Relaxed point defects in Ac2Hf2O7 (Fd-3m)

Each is one defect in a periodic cell, named by the atoms that it adds and removes. Nearby atoms may have rearranged, and its site needn't be the most stable one. Unless it was free, the lattice is the bulk crystal's, which may come from another functional.

One O vacancy (Ac16Hf16O55), relaxed in r2SCAN:
87
Lattice="0 10.9668 0 -10.9668 0 0 -10.9668 10.9668 10.9668" pbc="T T T"
Ac -0.006 0 0
Hf -2.748 2.736 0.006
Ac -5.482 5.469 0.007
Hf -8.221 8.231 0.001
O -1.364 4.107 0.822
O -6.847 9.63 0.826
O -9.606 1.371 1.371
O -1.912 1.371 1.371
O -4.091 3.604 1.391
O -9.592 4.658 1.362
O -11.8 6.854 1.371
O -7.39 6.854 1.371
O -4.118 6.854 1.371
O -9.592 9.051 1.38
O -4.091 10.104 1.35
O -6.847 4.079 1.916
O -12.33 9.602 1.92
Ac -10.973 2.742 2.742
Ac -13.707 5.491 2.745
Hf -8.221 5.477 2.741
Hf -10.971 8.22 2.744
Ac -5.482 8.24 2.734
Hf -2.748 10.972 2.736
Hf -5.456 2.752 2.752
Ac -8.273 10.945 2.764
O -9.593 6.846 3.568
O -4.091 12.358 3.604
O -12.337 4.114 4.114
O -9.055 4.107 4.107
O -4.633 4.121 4.121
O -6.852 6.304 4.111
O -12.338 7.392 4.114
O -14.542 9.601 4.107
O -10.148 9.579 4.129
O -6.864 9.593 4.115
O -12.33 11.789 4.107
O -6.847 12.882 4.079
O -15.083 6.862 4.653
O -9.592 12.329 4.658
Hf -16.448 5.486 5.486
Ac -10.966 5.482 5.482
Hf -13.712 8.226 5.483
Ac -8.22 8.22 5.488
Hf -10.971 10.964 5.488
Ac -5.482 10.974 5.469
Ac -13.707 13.712 5.491
Hf -8.221 13.708 5.477
O -12.338 9.594 6.316
O -6.852 15.078 6.304
O -15.083 9.055 6.847
O -9.593 14.534 6.846
O -17.281 6.854 6.854
O -12.885 6.854 6.854
O -9.598 6.854 6.854
O -9.593 10.141 6.863
O -15.085 12.338 6.854
O -11.8 12.338 6.854
O -7.39 12.338 6.854
O -15.083 15.62 6.862
O -17.819 9.597 7.405
O -12.338 15.081 7.392
Hf -16.448 8.223 8.223
Ac -10.966 8.226 8.226
Hf -19.188 10.968 8.231
Ac -13.707 10.963 8.218
Ac -16.449 13.701 8.24
Hf -10.971 13.711 8.22
Hf -13.712 16.449 8.226
Ac -8.22 16.455 8.22
O -9.592 12.347 9.051
O -15.083 17.814 9.055
O -20.022 9.602 9.602
O -15.6 9.588 9.588
O -12.337 9.595 9.595
O -17.814 11.793 9.63
O -12.33 12.887 9.602
O -17.831 15.082 9.593
O -14.542 15.074 9.601
O -10.148 15.096 9.579
O -12.338 17.283 9.594
O -17.819 18.372 9.597
O -15.058 12.317 10.104
O -20.56 17.83 10.141
Ac -19.24 13.73 10.945
Hf -16.423 10.956 10.956
Hf -10.971 16.455 10.964
Ac -13.707 19.184 10.963
